Relaxed crystal structures

La2RhZn (P21/m), relaxed in r2SCAN:
{"group": "P2_1/m", "cell": {"a": 6.299, "b": 4.054, "c": 8.643, "beta": 110.46}, "sites": [["La", "2e", 0.2174, 0.25, 0.4116], ["La", "2e", 0.2282, 0.25, 0.9532], ["Rh", "2e", 0.6899, 0.25, 0.7896], ["Zn", "2e", 0.6326, 0.25, 0.2849]]}

RhAl2Si (P63/mmc), relaxed in r2SCAN:
{"group": "P6_3/mmc", "cell": {"a": 4.216, "c": 7.657}, "sites": [["Al", "4f", "1/3", "2/3", 0.5802], ["Rh", "2c", "1/3", "2/3", 0.25], ["Si", "2b", 0, 0, 0.25]]}

Mg2RhGe (P63/mmc), relaxed in LDA:
{"group": "P6_3/mmc", "cell": {"a": 4.223, "c": 8.59}, "sites": [["Mg", "4f", "1/3", "2/3", 0.5823], ["Rh", "2c", "1/3", "2/3", 0.25], ["Ge", "2b", 0, 0, 0.25]]}

Mg2RhAl (P63/mmc), relaxed in r2SCAN:
{"group": "P6_3/mmc", "cell": {"a": 4.318, "c": 8.641}, "sites": [["Mg", "4f", "1/3", "2/3", 0.5807], ["Rh", "2c", "1/3", "2/3", 0.25], ["Al", "2b", 0, 0, 0.25]]}

Mg2RhP (P63/mmc), relaxed in r2SCAN:
{"group": "P6_3/mmc", "cell": {"a": 4.16, "c": 8.673}, "sites": [["Mg", "4f", "1/3", "2/3", 0.5887], ["Rh", "2c", "1/3", "2/3", 0.25], ["P", "2b", 0, 0, 0.25]]}

RhZnAl2 (P63/mmc), relaxed in r2SCAN:
{"group": "P6_3/mmc", "cell": {"a": 4.248, "c": 7.739}, "sites": [["Al", "4f", "1/3", "2/3", 0.5805], ["Rh", "2c", "1/3", "2/3", 0.25], ["Zn", "2b", 0, 0, 0.25]]}

RhZnAl2 (P-3m1), relaxed in r2SCAN:
{"group": "P-3m1", "cell": {"a": 4.173, "c": 7.948}, "sites": [["Zn", "2d", "1/3", "2/3", 0.569], ["Rh", "2d", "1/3", "2/3", 0.2344], ["Al", "2c", 0, 0, 0.2683], ["Al", "2d", "1/3", "2/3", 0.9146]]}

RhZnAl2 (P63mc), relaxed in r2SCAN:
{"group": "P6_3mc", "cell": {"a": 4.172, "c": 7.949}, "sites": [["Rh", "2b", "1/3", "2/3", 0.25], ["Al", "2a", 0, 0, 0.2647], ["Al", "2b", "1/3", "2/3", 0.5776], ["Zn", "2b", "1/3", "2/3", 0.9234]]}

LiRhAl2 (P-3m1), relaxed in r2SCAN:
{"group": "P-3m1", "cell": {"a": 4.198, "c": 7.889}, "sites": [["Li", "2d", "1/3", "2/3", 0.5598], ["Rh", "2d", "1/3", "2/3", 0.2182], ["Al", "2c", 0, 0, 0.2894], ["Al", "2d", "1/3", "2/3", 0.9038]]}

RhZnAl2 (Fm-3m), relaxed in r2SCAN:
{"group": "Fm-3m", "cell": {"a": 6.039}, "sites": [["Al", "8c", 0.25, 0.25, 0.25], ["Rh", "4a", 0, 0, 0], ["Zn", "4b", 0.5, 0.5, 0.5]]}

LaRhSi2 (Cmcm), relaxed in r2SCAN:
{"group": "Cmcm", "cell": {"a": 4.34, "b": 16.941, "c": 4.205}, "sites": [["La", "4c", 0, 0.1057, 0.25], ["Rh", "4c", 0, 0.3192, 0.25], ["Si", "4c", 0, 0.4599, 0.25], ["Si", "4c", 0, 0.7506, 0.25]]}

LiRhAl2 (Fm-3m), relaxed in LDA:
{"group": "Fm-3m", "cell": {"a": 5.925}, "sites": [["Al", "8c", 0.25, 0.25, 0.25], ["Rh", "4a", 0, 0, 0], ["Li", "4b", 0.5, 0.5, 0.5]]}
